Relaxed crystal structures

BaLaAlSiO6 (F-43m), relaxed in r2SCAN:
{"group": "F-43m", "cell": {"a": 7.584}, "sites": [["Al", "4a", 0, 0, 0], ["Si", "4b", 0.5, 0.5, 0.5], ["La", "4c", 0.25, 0.25, 0.25], ["Ba", "4d", 0.75, 0.75, 0.75], ["O", "24f", 0.2582, 0, 0]]}
